Relaxed point defects in Mg2Si5N8 (P21)

Each is one defect in a periodic cell, named by the atoms that it adds and removes. Nearby atoms may have rearranged, and its site needn't be the most stable one. Unless it was free, the lattice is the bulk crystal's, which may come from another functional.

One Mg vacancy (Mg15N64Si40, charge -1, atomic moments summing to 0.7 μB), loosely relaxed in r2SCAN:
119
Lattice="-6.5922 -9.3127 -0.1521 6.5922 -9.3127 0.1521 -6.5315 0 11.0611" pbc="T T T"
Si -4.312 -7.683 -0.099
N 0.608 -17.282 0.017
N -3.161 -13.853 -0.05
N 3.32 -13.821 0.108
N -1.116 -6.157 0.827
N -1.02 -15.454 0.969
Mg -0.039 -1.682 1.008
Mg 0.016 -10.837 1.077
Si -2.672 -5.57 1.194
Si -2.614 -14.887 1.252
N -2.776 -11.444 1.349
Si -0.366 -7.657 1.313
N -3.816 -6.845 1.318
Si -0.363 -17.023 1.416
Si -2.808 -9.712 1.386
N -1.21 -9.147 1.393
N 3.844 -11.451 1.486
N 2.874 -6.875 1.492
Si 3.794 -9.714 1.593
Mg 0.145 -13.832 1.77
N 5.403 -9.21 1.925
Mg 0.133 -4.895 2.069
N -2.673 -13.927 2.734
Si -2.139 -12.239 2.745
N -0.435 -12.078 2.734
N -3.833 -9.262 2.74
Si -4.407 -7.603 2.732
N -2.67 -4.641 2.704
Si -2.109 -2.969 2.705
N -0.402 -2.933 2.681
N -6.108 -7.491 2.753
N 0.447 -7.214 2.764
N 2.629 -9.296 2.868
Si 2.124 -7.607 2.87
Mg -6.754 -9.21 3.715
N -5.406 -4.572 3.697
N -5.389 -13.892 3.835
Si -3.788 -5.059 4.013
N -3.8 -16.123 4.103
Si -3.775 -14.388 4.054
Si -6.204 -12.373 4.073
N -2.841 -11.536 4.13
N -3.789 -6.793 4.115
N -2.677 -2.148 4.093
Si 0.401 -12.357 4.234
Si -3.937 -10.232 4.218
Si 2.675 -10.244 4.373
Mg -6.557 -6.233 4.436
N -5.542 -10.798 4.48
Mg 0.038 -6.402 4.64
N 1.269 -11.02 4.846
N -3.294 -18.494 5.472
Si -4.178 -17.019 5.531
N -7.208 -12.599 5.456
Si -2.328 -12.348 5.548
N -3.419 -9.202 5.519
N -5.921 -7.977 5.495
Si -4.244 -7.695 5.519
N -3.149 -4.515 5.536
Si -2.29 -3.01 5.534
N -3.151 -13.864 5.584
N -0.661 -12.612 5.563
N 0.768 -7.985 5.76
N -7.573 -6.125 6.381
Mg -6.563 -10.823 6.481
Mg 0.028 -10.764 6.523
N -1.017 -6.171 6.521
Si -2.591 -5.569 6.816
Si -2.567 -14.888 6.859
N -2.783 -11.442 6.948
Si -9.337 -9.698 6.886
Si -6.911 -7.674 6.874
N -3.755 -6.829 6.924
N -2.734 -2.118 6.947
N -3.674 -16.187 6.959
Si -2.775 -9.705 7.043
Si -0.324 -7.699 7.036
Mg -6.403 -4.462 7.124
Mg -6.452 -13.825 7.18
N -7.749 -9.158 7.244
N -1.184 -9.17 7.393
Si -8.692 -12.229 8.177
N -6.998 -12.056 8.177
N -10.488 -9.286 8.175
Si -4.398 -16.909 8.33
N -2.616 -13.931 8.345
Si -2.112 -12.237 8.322
N -0.416 -12.063 8.271
N -3.901 -9.263 8.342
Si -4.386 -7.57 8.335
N -2.588 -4.609 8.31
N -6.098 -16.736 8.378
N -6.081 -7.407 8.363
N -5.366 -13.829 9.285
N -5.311 -4.498 9.261
Mg -6.644 -9.138 9.384
Mg -0.105 -9.199 9.464
Si -3.77 -14.357 9.616
N -9.362 -11.505 9.583
N -10.367 -6.785 9.571
Si -3.718 -5.033 9.612
Si -6.198 -3.037 9.617
Si -6.177 -12.324 9.671
N -2.791 -11.5 9.709
Si -10.538 -10.252 9.652
N -3.696 -6.771 9.699
Si -3.915 -10.218 9.828
Mg -6.551 -15.491 10.048
Mg -6.532 -6.11 10.022
N -5.519 -1.509 10.128
N -5.49 -10.788 10.172
N -7.245 -3.345 10.93
N -7.179 -12.616 11.043
Si -8.855 -12.343 11.006
N -10.045 -9.207 10.95
Si -2.302 -12.35 11.12
N -3.321 -9.183 11.1
N -5.82 -7.883 11.055
Si -4.146 -7.663 11.11

One Si vacancy (Mg16N64Si39, charge -4), loosely relaxed in r2SCAN:
119
Lattice="-6.5922 -9.3127 -0.1521 6.5922 -9.3127 0.1521 -6.5315 0 11.0611" pbc="T T T"
Si -4.373 -7.699 -0.083
N 0.545 -17.299 0.043
N -0.615 -12.558 0.032
Si -2.288 -12.293 -0.049
N 3.279 -13.802 0.096
N -1.196 -6.161 0.786
N -1.016 -15.432 1.004
Mg -0.074 -1.7 0.977
Mg 0.108 -10.751 1.196
Si -2.736 -5.562 1.188
Si -2.61 -14.842 1.252
Si -0.405 -7.647 1.292
N -3.921 -6.816 1.326
Si -0.419 -17.039 1.445
N -2.777 -11.429 1.357
Si -2.787 -9.688 1.366
N -1.198 -9.146 1.357
N 3.833 -11.437 1.452
Si 3.686 -9.69 1.546
N 2.842 -6.778 1.453
Mg 0.127 -13.803 1.836
N 5.301 -9.205 1.901
Mg 0.097 -4.991 2.124
N 2.408 -9.233 2.597
N -0.374 -2.996 2.6
N -2.677 -13.906 2.749
N -3.85 -9.254 2.707
Si -4.483 -7.628 2.741
N 0.389 -7.115 2.727
N -2.734 -4.618 2.68
Si -2.095 -2.954 2.69
Si -2.14 -12.21 2.769
N -0.438 -12.053 2.806
N -6.192 -7.602 2.808
Si 2.046 -7.575 2.789
Mg -7.146 -9.368 3.681
N -5.481 -4.664 3.713
N -5.405 -13.882 3.792
Si -3.82 -14.39 4.037
Si -6.224 -12.38 4.047
Si -3.83 -5.058 4.006
N -3.883 -16.121 4.074
N -2.932 -11.527 4.122
N -3.816 -6.801 4.1
N -2.434 -2.09 4.073
Si -4.02 -10.209 4.173
Si 0.35 -12.435 4.352
N -5.63 -10.761 4.434
Mg 2.557 -10.208 4.392
Mg -6.646 -6.296 4.446
Mg 0.129 -6.445 4.654
N 1.268 -11.363 5.197
N -9.604 -8.971 5.392
N -0.868 -12.825 5.501
N -7.149 -12.638 5.49
Si -2.457 -12.37 5.532
N -3.47 -9.199 5.488
Si -4.266 -7.674 5.518
N -3.103 -4.505 5.493
Si -2.242 -2.972 5.49
Si -4.131 -17.024 5.551
N -3.325 -13.86 5.616
N -5.929 -7.924 5.577
N 0.812 -8.086 5.782
N -7.673 -6.15 6.403
Mg -6.577 -10.818 6.498
N -0.971 -6.187 6.503
Mg 0.005 -10.752 6.564
Si -2.545 -5.548 6.774
Si -2.648 -14.863 6.871
N -2.84 -11.432 6.937
Si -9.254 -9.631 6.908
Si -6.92 -7.639 6.937
N -3.71 -6.81 6.902
N -2.633 -2.059 6.925
N -3.815 -16.086 6.992
Si -2.822 -9.692 7.006
Si -0.309 -7.733 7.019
Mg -6.454 -4.417 6.974
Mg -6.403 -13.81 7.17
N -1.232 -9.171 7.369
N -7.672 -9.142 7.42
Si -8.662 -12.194 8.159
N -0.45 -12.087 8.223
N -6.971 -12.046 8.202
N -10.469 -9.258 8.168
Si -4.445 -16.908 8.337
Si -2.146 -12.23 8.302
N -3.945 -9.225 8.297
Si -4.38 -7.509 8.316
N -2.563 -4.575 8.272
N -6.149 -16.779 8.403
N -2.671 -13.908 8.353
N -6.062 -7.288 8.385
N -5.404 -13.825 9.31
N -5.273 -4.446 9.276
Mg -6.648 -9.068 9.426
Mg -0.188 -9.175 9.524
Si -3.814 -14.356 9.621
N -9.351 -11.48 9.574
Si -10.541 -10.226 9.639
N -10.44 -6.777 9.589
Si -3.681 -4.985 9.592
Si -6.211 -3.02 9.567
Si -6.171 -12.29 9.704
N -2.812 -11.469 9.679
N -3.661 -6.723 9.671
Si -3.921 -10.17 9.785
Mg -6.531 -6.031 10.04
Mg -6.563 -15.501 10.077
N -5.543 -1.488 10.075
N -5.474 -10.75 10.183
N -7.283 -3.335 10.85
N -10.083 -9.199 10.947
N -9.627 -13.815 10.983
N -3.275 -9.12 11
N -5.812 -7.808 11.046
Si -2.335 -12.336 11.091
Si -4.138 -7.608 11.084

One Si vacancy (Mg16N64Si39, charge -3, atomic moments summing to 0.7 μB), loosely relaxed in r2SCAN:
119
Lattice="-6.5922 -9.3127 -0.1521 6.5922 -9.3127 0.1521 -6.5315 0 11.0611" pbc="T T T"
Si -4.371 -7.701 -0.093
N 0.544 -17.297 0.041
N -0.619 -12.563 0.016
N 3.277 -13.802 0.092
N -1.191 -6.166 0.757
N -1.019 -15.427 0.988
Mg -0.102 -1.688 1.013
Si -2.613 -14.839 1.239
Mg 0.119 -10.734 1.163
Si -2.728 -5.579 1.164
N -2.77 -11.426 1.349
Si -0.402 -7.643 1.284
N -3.907 -6.829 1.314
Si -0.42 -17.029 1.441
Si -2.782 -9.685 1.36
N -1.194 -9.144 1.367
N 3.815 -11.437 1.455
N 2.851 -6.783 1.451
Si 3.684 -9.687 1.561
Mg 0.144 -13.801 1.753
N 5.296 -9.188 1.942
Mg 0.037 -4.968 2.142
N 2.378 -9.224 2.588
N -2.677 -13.901 2.735
Si -2.136 -12.211 2.748
N -3.853 -9.262 2.704
Si -4.465 -7.63 2.727
N 0.379 -7.092 2.723
N -2.712 -4.658 2.666
Si -2.158 -2.968 2.7
N -0.437 -2.957 2.655
N -0.421 -12.066 2.781
N -6.171 -7.562 2.79
Si 2.035 -7.558 2.78
Mg -6.996 -9.254 3.725
N -5.443 -4.674 3.668
N -5.407 -13.855 3.831
Si -3.812 -14.372 4.032
Si -3.797 -5.088 3.997
N -3.906 -16.106 4.076
Si -6.246 -12.362 4.064
N -2.887 -11.515 4.117
N -3.813 -6.822 4.102
N -2.691 -2.211 4.079
Si -3.996 -10.214 4.175
Si 0.36 -12.513 4.275
Mg 2.478 -10.143 4.388
Mg -6.605 -6.296 4.439
N -5.605 -10.765 4.453
Mg 0.144 -6.456 4.655
N 1.237 -11.439 5.233
N -9.625 -8.986 5.384
Si -4.125 -17.017 5.549
N -0.784 -12.747 5.529
N -7.208 -12.595 5.48
Si -2.42 -12.336 5.533
N -3.454 -9.206 5.492
N -5.938 -7.957 5.55
Si -4.264 -7.694 5.517
N -3.135 -4.54 5.513
Si -2.307 -2.993 5.504
N -3.215 -13.855 5.58
N 0.821 -8.139 5.796
N -7.637 -6.137 6.395
Mg -6.578 -10.812 6.498
N -0.969 -6.195 6.487
Mg 0.079 -10.672 6.688
Si -2.549 -5.575 6.779
Si -2.618 -14.861 6.867
N -2.813 -11.43 6.937
Si -9.272 -9.639 6.904
Si -6.919 -7.651 6.926
N -3.715 -6.834 6.905
N -2.697 -2.072 6.934
N -3.806 -16.071 6.977
Si -2.812 -9.691 7.015
Si -0.307 -7.732 7.026
Mg -6.397 -4.436 7.069
Mg -6.454 -13.807 7.183
N -1.23 -9.16 7.395
N -7.688 -9.148 7.401
Si -8.68 -12.194 8.158
N -0.439 -12.073 8.241
N -6.988 -12.035 8.194
N -10.491 -9.258 8.158
Si -4.444 -16.897 8.33
N -2.655 -13.908 8.347
Si -2.134 -12.23 8.309
N -3.941 -9.239 8.301
Si -4.379 -7.53 8.321
N -2.555 -4.59 8.269
N -6.145 -16.761 8.399
N -6.062 -7.312 8.375
N -5.281 -4.449 9.248
N -5.401 -13.816 9.29
Mg -6.654 -9.077 9.426
Si -3.812 -14.351 9.611
N -9.364 -11.482 9.571
Si -10.55 -10.224 9.64
Mg -0.195 -9.146 9.562
N -10.438 -6.773 9.582
Si -3.686 -4.991 9.585
Si -6.21 -3.015 9.594
Si -6.173 -12.286 9.69
N -2.806 -11.475 9.682
N -3.665 -6.729 9.668
Si -3.913 -10.175 9.793
Mg -6.522 -6.052 10.037
Mg -6.563 -15.493 10.068
N -5.548 -1.481 10.092
N -5.472 -10.751 10.176
N -10.074 -9.196 10.939
N -7.277 -3.335 10.882
N -9.64 -13.814 10.975
Si -8.826 -12.295 11.002
N -3.262 -9.123 11.006
N -5.804 -7.822 11.045
Si -2.334 -12.336 11.098
Si -4.132 -7.615 11.084

One interstitial N atom (Mg16N65Si40, charge +1), loosely relaxed in r2SCAN:
121
Lattice="-6.5922 -9.3127 -0.1521 6.5922 -9.3127 0.1521 -6.5315 0 11.0611" pbc="T T T"
N -3.179 -13.833 -0.053
Si -4.247 -7.698 -0.064
N -3.104 -4.531 -0.062
N 0.653 -8.055 0.02
N 0.664 -17.396 0.102
Si 4.146 -12.272 0.114
N -0.713 -2.977 0.069
N -1.096 -6.314 0.824
N -1.064 -15.493 0.892
Mg 0.027 -10.901 1.028
Mg 0.187 -1.188 0.977
Si -2.627 -14.878 1.213
Si -2.571 -5.573 1.24
N -2.783 -11.456 1.339
N -3.809 -6.799 1.33
Si -0.386 -17.001 1.428
Si -2.773 -9.727 1.446
Si -0.394 -7.791 1.357
N -0.501 -3.69 1.354
N 3.663 -11.433 1.518
N 2.717 -6.768 1.468
Si 3.757 -9.699 1.605
Mg 0.118 -13.885 1.792
N -1.164 -9.256 1.822
Mg 0.565 -5.31 1.901
N 5.339 -9.149 1.97
N -0.451 -2.672 2.537
N -2.636 -13.947 2.718
Si -2.145 -12.252 2.727
N -0.45 -12.112 2.731
N -3.933 -9.272 2.702
Si -4.438 -7.572 2.72
Si -2.186 -2.965 2.669
N -6.141 -7.406 2.754
N 0.437 -7.337 2.848
N -2.645 -4.647 2.753
N 2.607 -9.258 2.884
Si 2.146 -7.578 2.885
N -5.368 -13.849 3.645
N -5.388 -4.534 3.725
Mg -6.753 -9.123 3.763
Mg -0.096 -9.172 3.853
Si -3.766 -14.362 4.014
Si -6.191 -12.356 3.952
Si -3.786 -5.062 4.031
N -3.794 -16.095 4.105
N -2.818 -11.512 4.121
N -3.784 -6.797 4.11
N -2.78 -2.176 4.09
Si 0.373 -12.356 4.23
Si -3.964 -10.231 4.196
N -5.566 -10.801 4.45
Si 2.638 -10.236 4.375
Mg -6.569 -6.179 4.458
N 1.061 -10.814 4.705
Mg -0.049 -6.144 4.662
N -7.225 -12.667 5.291
Si -4.254 -16.994 5.51
N -3.418 -9.206 5.496
N -5.924 -7.955 5.471
Si -4.248 -7.693 5.507
Si -2.304 -3.046 5.498
N -3.188 -13.838 5.56
N -0.648 -12.623 5.607
Si -2.327 -12.339 5.551
N 3.201 -9.18 5.647
N 0.654 -7.936 5.614
N -3.172 -4.533 5.563
Mg -6.598 -10.931 6.42
N -7.636 -6.162 6.369
Mg -0.002 -10.872 6.623
N -1.038 -6.143 6.587
Si -2.618 -14.888 6.829
Si -6.932 -7.698 6.838
N -3.785 -16.142 6.932
Si -9.334 -9.714 6.863
N -3.765 -6.851 6.929
Si -2.633 -5.566 6.854
N -2.706 -2.136 6.917
N -2.767 -11.444 6.961
Si -2.786 -9.707 7.035
Si -0.346 -7.696 7.009
N -7.727 -9.213 7.17
Mg -6.373 -13.929 7.267
N -1.174 -9.192 7.338
Mg -6.519 -4.547 7.27
N -6.994 -12.167 8.133
Si -8.702 -12.267 8.161
N -10.43 -9.268 8.177
Si -4.389 -16.913 8.335
N -2.614 -13.936 8.324
N -3.901 -9.261 8.339
Si -4.416 -7.583 8.328
N -6.117 -7.437 8.338
N -2.714 -4.601 8.33
N -6.093 -16.787 8.356
Si -2.142 -12.239 8.35
N -0.438 -12.06 8.404
N -5.329 -13.863 9.335
Mg -6.679 -9.24 9.253
Mg -0.064 -9.256 9.39
N -5.428 -4.532 9.451
Si -3.723 -14.375 9.64
N -9.281 -11.481 9.569
N -10.376 -6.795 9.579
Si -6.174 -12.371 9.659
N -2.815 -11.49 9.727
Si -10.417 -10.208 9.665
N -3.801 -6.775 9.718
Si -3.79 -5.041 9.656
Si -6.143 -2.981 9.716
Si -3.942 -10.207 9.824
Mg -6.578 -6.291 10.029
Mg -6.495 -15.567 10.064
N -5.513 -10.815 10.119
N -5.399 -1.477 10.123
N -7.17 -12.648 11.041
Si -8.84 -12.346 10.995
N -9.869 -9.17 10.957
N -3.339 -9.171 11.108
Si -4.224 -7.694 11.112

One interstitial N atom (Mg16N65Si40, charge +3), loosely relaxed in r2SCAN:
121
Lattice="-6.5922 -9.3127 -0.1521 6.5922 -9.3127 0.1521 -6.5315 0 11.0611" pbc="T T T"
Si -4.238 -7.691 -0.089
N -3.096 -4.544 -0.072
N -3.195 -13.827 -0.049
N -0.653 -12.635 -0.012
N 0.634 -8.03 0.038
N 0.679 -17.375 0.137
Si 4.091 -12.282 0.136
Si 2.297 -7.684 0.059
N -0.696 -3.111 0.181
Mg -5.811 -10.017 0.795
N -1.091 -15.502 0.873
N -1.01 -6.159 0.918
Mg 0.01 -10.872 1.026
Si -2.637 -14.87 1.209
Si -2.59 -5.602 1.236
N -2.791 -11.445 1.336
N -3.758 -6.852 1.32
N -0.019 -3.151 1.324
Si -0.407 -16.975 1.443
Si -2.78 -9.72 1.428
Si -0.386 -7.736 1.39
N 3.643 -11.425 1.515
N 2.685 -6.739 1.482
Si 3.817 -9.681 1.602
Mg 0.066 -13.867 1.801
N -1.21 -9.186 1.814
Mg 0.767 -5.31 1.901
N 5.43 -9.208 1.97
N -0.604 -2.996 2.5
N -4.031 -9.307 2.637
N -2.62 -13.944 2.716
Si -2.151 -12.24 2.727
N -0.459 -12.073 2.735
Si -4.459 -7.571 2.716
N -2.76 -4.646 2.708
Si -2.398 -2.989 2.694
N -6.153 -7.364 2.751
N 2.677 -9.252 2.885
Si 2.169 -7.593 2.902
N 0.463 -7.36 2.878
N -5.336 -13.86 3.631
N -5.425 -4.537 3.744
Mg -6.796 -9.093 3.773
Mg -0.112 -9.164 3.877
Si -3.73 -14.371 4.027
Si -6.191 -12.421 3.991
Si -3.841 -5.092 4.048
N -3.774 -16.098 4.115
N -2.853 -11.519 4.116
N -3.787 -6.821 4.102
N -2.792 -2.181 4.105
Si 0.361 -12.339 4.23
Si -4.017 -10.258 4.165
N -5.632 -10.832 4.348
Si 2.638 -10.212 4.383
Mg -6.623 -6.166 4.469
N 1.069 -10.803 4.693
Mg -0.028 -6.171 4.669
N -7.243 -12.708 5.28
Si -4.245 -16.996 5.519
N -3.483 -9.241 5.476
N -5.958 -7.955 5.456
Si -4.28 -7.71 5.501
Si -2.317 -3.074 5.508
N -3.182 -13.838 5.567
N -0.66 -12.595 5.607
Si -2.341 -12.33 5.555
N 3.225 -9.177 5.647
N 0.666 -7.956 5.628
N -3.179 -4.557 5.551
Mg -6.637 -10.951 6.43
N -7.647 -6.161 6.387
Mg 0.006 -10.856 6.604
N -1.032 -6.159 6.581
Si -2.628 -14.891 6.839
Si -6.942 -7.699 6.845
Si -2.632 -5.593 6.846
N -3.797 -16.142 6.943
Si -9.324 -9.723 6.861
N -3.766 -6.878 6.918
N -2.688 -2.149 6.911
N -2.794 -11.451 6.972
Si -2.812 -9.717 7.016
Si -0.352 -7.711 7.007
N -7.724 -9.222 7.187
Mg -6.52 -4.542 7.225
Mg -6.374 -13.98 7.327
N -1.195 -9.206 7.307
N -6.989 -12.178 8.143
Si -8.697 -12.288 8.159
N -10.444 -9.287 8.156
Si -4.406 -16.933 8.331
N -2.641 -13.931 8.329
Si -2.153 -12.248 8.348
N -3.892 -9.27 8.348
Si -4.411 -7.591 8.33
N -6.11 -7.444 8.336
N -2.714 -4.62 8.321
N -6.113 -16.818 8.373
N -0.45 -12.084 8.414
Mg -6.648 -9.265 9.22
Mg -0.17 -9.311 9.323
N -5.349 -13.889 9.367
N -5.423 -4.536 9.46
Si -3.739 -14.39 9.625
N -9.308 -11.502 9.555
Si -10.442 -10.236 9.616
N -10.358 -6.81 9.565
Si -6.176 -12.379 9.675
N -3.804 -6.778 9.722
Si -3.783 -5.05 9.653
Si -6.122 -2.998 9.686
N -2.751 -11.469 9.758
Si -3.922 -10.197 9.841
Mg -6.56 -6.294 10.017
Mg -6.534 -15.59 10.065
N -5.482 -10.834 10.135
N -5.446 -1.482 10.105
Si -8.852 -12.341 10.993
N -9.962 -9.219 10.953
N -3.322 -9.15 11.124

One interstitial N atom (Mg16N65Si40, charge -1), loosely relaxed in r2SCAN:
121
Lattice="-6.5922 -9.3127 -0.1521 6.5922 -9.3127 0.1521 -6.5315 0 11.0611" pbc="T T T"
N -3.186 -13.816 -0.057
Si -2.297 -12.326 -0.051
N 0.599 -7.916 0.016
N 3.173 -9.196 0.077
Si 2.293 -7.694 0.089
N -1.259 -6.171 0.626
N -1.069 -15.501 0.885
Mg 0.018 -1.699 1.003
Si -2.739 -5.565 1.145
Si -2.631 -14.879 1.211
Mg 0.323 -10.462 1.224
N -2.758 -11.414 1.345
Si -0.507 -7.556 1.321
N -3.877 -6.831 1.304
Si -0.359 -17.03 1.358
Si -2.791 -9.679 1.44
N 3.905 -11.512 1.454
Si 3.893 -9.783 1.55
N 2.764 -6.783 1.462
Mg 0.1 -13.778 1.7
N 5.493 -9.269 1.838
N -1.242 -9.056 1.807
Mg 0.042 -4.811 1.913
N 1.532 -9.028 2.578
N -2.58 -13.92 2.711
Si -2.095 -12.207 2.719
N -0.393 -11.992 2.728
N -3.955 -9.284 2.725
Si -4.465 -7.598 2.714
N -6.164 -7.451 2.727
N 0.196 -6.792 2.731
N -2.658 -4.664 2.677
Si -2.101 -2.994 2.705
N -0.402 -2.901 2.705
Si 1.818 -7.349 2.778
N 2.878 -9.551 2.916
Mg -6.69 -9.224 3.651
N -5.376 -4.542 3.693
N -5.282 -13.787 3.783
Mg -0.033 -9.22 3.87
N -3.885 -16.107 4.023
Si -3.723 -14.367 4.011
Si -3.772 -5.072 4
Si -6.165 -12.363 4.069
N -2.792 -11.505 4.122
N -3.805 -6.803 4.093
N -2.677 -2.259 4.145
Si 0.418 -12.35 4.22
Si -3.949 -10.236 4.217
Si 2.741 -10.336 4.429
Mg -6.567 -6.218 4.412
N -5.541 -10.799 4.533
Mg -0.012 -6.066 4.667
N 1.171 -10.893 4.79
Si -4.245 -17.026 5.437
N -3.1 -13.878 5.546
N -7.161 -12.695 5.455
Si -2.293 -12.359 5.53
N -3.384 -9.198 5.498
N -5.905 -7.977 5.465
Si -4.233 -7.698 5.507
N -3.131 -4.569 5.545
N -0.623 -12.638 5.56
N 0.654 -7.964 5.557
Si -2.242 -3.091 5.562
N 3.234 -9.2 5.654
N -7.593 -6.172 6.379
Mg -6.563 -10.871 6.477
Mg 0.05 -10.892 6.623
N -1.009 -6.168 6.556
Si -2.587 -14.916 6.826
Si -6.901 -7.71 6.842
Si -2.587 -5.595 6.845
N -3.754 -16.181 6.879
N -2.76 -11.462 6.932
Si -9.336 -9.719 6.886
N -3.739 -6.859 6.931
N -2.71 -2.149 6.94
Si -2.754 -9.726 7.028
Si -0.324 -7.72 6.969
N -7.737 -9.193 7.205
Mg -6.412 -4.543 7.164
Mg -6.428 -13.848 7.257
N -1.145 -9.216 7.324
Si -8.682 -12.245 8.193
N -6.99 -12.056 8.189
N -10.465 -9.296 8.18
Si -4.387 -16.923 8.293
N -6.082 -16.783 8.305
N -2.632 -13.947 8.313
Si -2.111 -12.261 8.311
N -0.411 -12.115 8.286
N -3.858 -9.286 8.341
Si -4.375 -7.603 8.339
N -6.071 -7.46 8.331
N -2.59 -4.628 8.329
N -5.318 -4.541 9.233
N -5.38 -13.847 9.253
Mg -6.669 -9.194 9.324
Mg -0.047 -9.208 9.468
N -10.362 -6.792 9.525
Si -3.786 -14.369 9.584
N -9.321 -11.488 9.585
Si -3.73 -5.058 9.627
Si -6.167 -3.071 9.623
Si -6.178 -12.336 9.697
N -2.736 -11.495 9.708
Si -10.493 -10.244 9.679
N -3.746 -6.802 9.725
Si -3.891 -10.234 9.835
Mg -6.56 -15.518 10.014
Mg -6.568 -6.18 9.968
N -5.478 -1.535 10.124
N -5.471 -10.8 10.175
Si -10.818 -7.691 10.934
N -5.896 -17.281 11.031
N -7.176 -12.675 11.039
N -9.948 -9.182 10.951
N -7.193 -3.396 10.954
N -3.258 -13.799 11.132
Si -2.26 -12.392 11.101

One interstitial N atom (Mg16N65Si40, charge -3), loosely relaxed in r2SCAN:
121
Lattice="-6.5922 -9.3127 -0.1521 6.5922 -9.3127 0.1521 -6.5315 0 11.0611" pbc="T T T"
N -3.165 -13.866 -0.032
N -0.664 -12.552 0.017
Si -2.342 -12.346 -0.038
N -3.62 -9.302 0.007
N -3.113 -4.518 -0.028
N -0.625 -3.104 -0.011
Si 4.279 -12.286 0.115
N 3.26 -9.208 0.077
N 0.836 -7.946 0.08
Si 2.457 -7.677 0.073
Mg 0.022 -1.126 0.757
N -0.953 -15.42 0.99
Mg 0.01 -10.799 1.013
N -0.83 -5.873 1.119
Si -0.471 -7.657 1.174
Si -2.554 -14.899 1.259
N -3.471 -6.899 1.307
Si -2.464 -5.49 1.306
Si -0.482 -17.094 1.426
N -2.847 -11.513 1.387
N 3.78 -11.418 1.524
Si -2.822 -9.785 1.471
N 2.926 -6.877 1.519
Mg 0.151 -13.801 1.717
Si 3.729 -9.686 1.691
N -1.208 -9.234 1.742
Mg 0.265 -4.287 1.713
N -1.409 -18.382 2.171
Si -4.328 -7.601 2.623
N -6.013 -7.462 2.627
N -0.454 -12.077 2.728
N -0.447 -2.649 2.747
N -2.637 -13.955 2.761
Si -2.15 -12.27 2.756
N -3.882 -9.301 2.782
Si 2.061 -7.586 2.839
N 0.386 -7.452 2.814
N -2.661 -4.541 2.771
Si -2.131 -2.866 2.758
N 2.477 -9.322 2.897
N -5.383 -13.779 3.678
Mg -6.672 -9.189 3.698
Mg -0.097 -9.222 3.718
N -5.392 -4.534 3.687
Si -3.813 -14.369 4.018
Si -3.782 -5.037 4.015
N -3.878 -16.098 4.096
Si -6.232 -12.308 4.079
N -2.812 -11.526 4.148
N -3.751 -6.776 4.063
Si 0.353 -12.37 4.227
N -2.84 -2.161 4.152
Si -3.943 -10.237 4.255
Mg -6.545 -6.229 4.34
Si 2.579 -10.231 4.409
Mg -0.01 -6.21 4.466
N -5.512 -10.804 4.613
N 1.023 -10.849 4.758
N -7.265 -12.614 5.422
N -5.888 -7.909 5.419
Si -4.301 -16.996 5.504
N -3.379 -9.186 5.517
Si -4.209 -7.67 5.473
N -3.213 -13.868 5.574
N -0.678 -12.686 5.561
Si -2.341 -12.383 5.554
N 0.626 -7.969 5.582
N -3.207 -4.512 5.574
Si -2.339 -3.012 5.557
N 3.142 -9.179 5.673
N -7.657 -6.191 6.354
Mg -6.581 -10.907 6.514
N -1.036 -6.152 6.517
Mg -0.034 -10.951 6.634
Si -2.641 -14.921 6.839
Si -6.889 -7.704 6.811
Si -2.612 -5.562 6.829
N -3.809 -16.161 6.936
Si -9.33 -9.674 6.876
N -3.719 -6.857 6.91
N -2.786 -11.469 6.956
Si -2.773 -9.727 7.047
Si -0.355 -7.713 6.959
N -2.768 -2.106 6.971
N -7.71 -9.199 7.077
N -1.16 -9.231 7.325
Mg -6.458 -4.699 7.294
Mg -6.473 -13.981 7.391
Si -8.726 -12.24 8.195
N -7.024 -12.136 8.185
N -10.344 -9.201 8.235
N -6.115 -16.781 8.294
N -2.693 -13.977 8.337
Si -2.174 -12.301 8.34
N -0.48 -12.228 8.291
Si -4.358 -7.593 8.327
N -6.036 -7.4 8.278
N -2.663 -4.601 8.315
Si -4.429 -16.914 8.353
N -3.845 -9.272 8.361
N -5.37 -13.814 9.393
Mg -0.231 -9.222 9.381
N -5.372 -4.57 9.362
Mg -6.8 -8.943 9.516
N -9.35 -11.502 9.604
Si -3.745 -5.067 9.644
Si -6.189 -3.046 9.621
Si -3.783 -14.352 9.69
Si -6.198 -12.314 9.696
N -2.795 -11.517 9.728
Si -10.515 -10.226 9.66
N -3.664 -6.796 9.694
N -3.999 -16.08 9.797
N -5.478 -1.518 9.846
Si -3.916 -10.212 9.858
N -5.508 -10.765 10.141
Mg -6.632 -6.264 10.083
Mg -6.268 -15.864 10.206
N -8.064 -7.684 10.484
Si -9.67 -7.674 10.813
N -6.503 -17.758 11.038
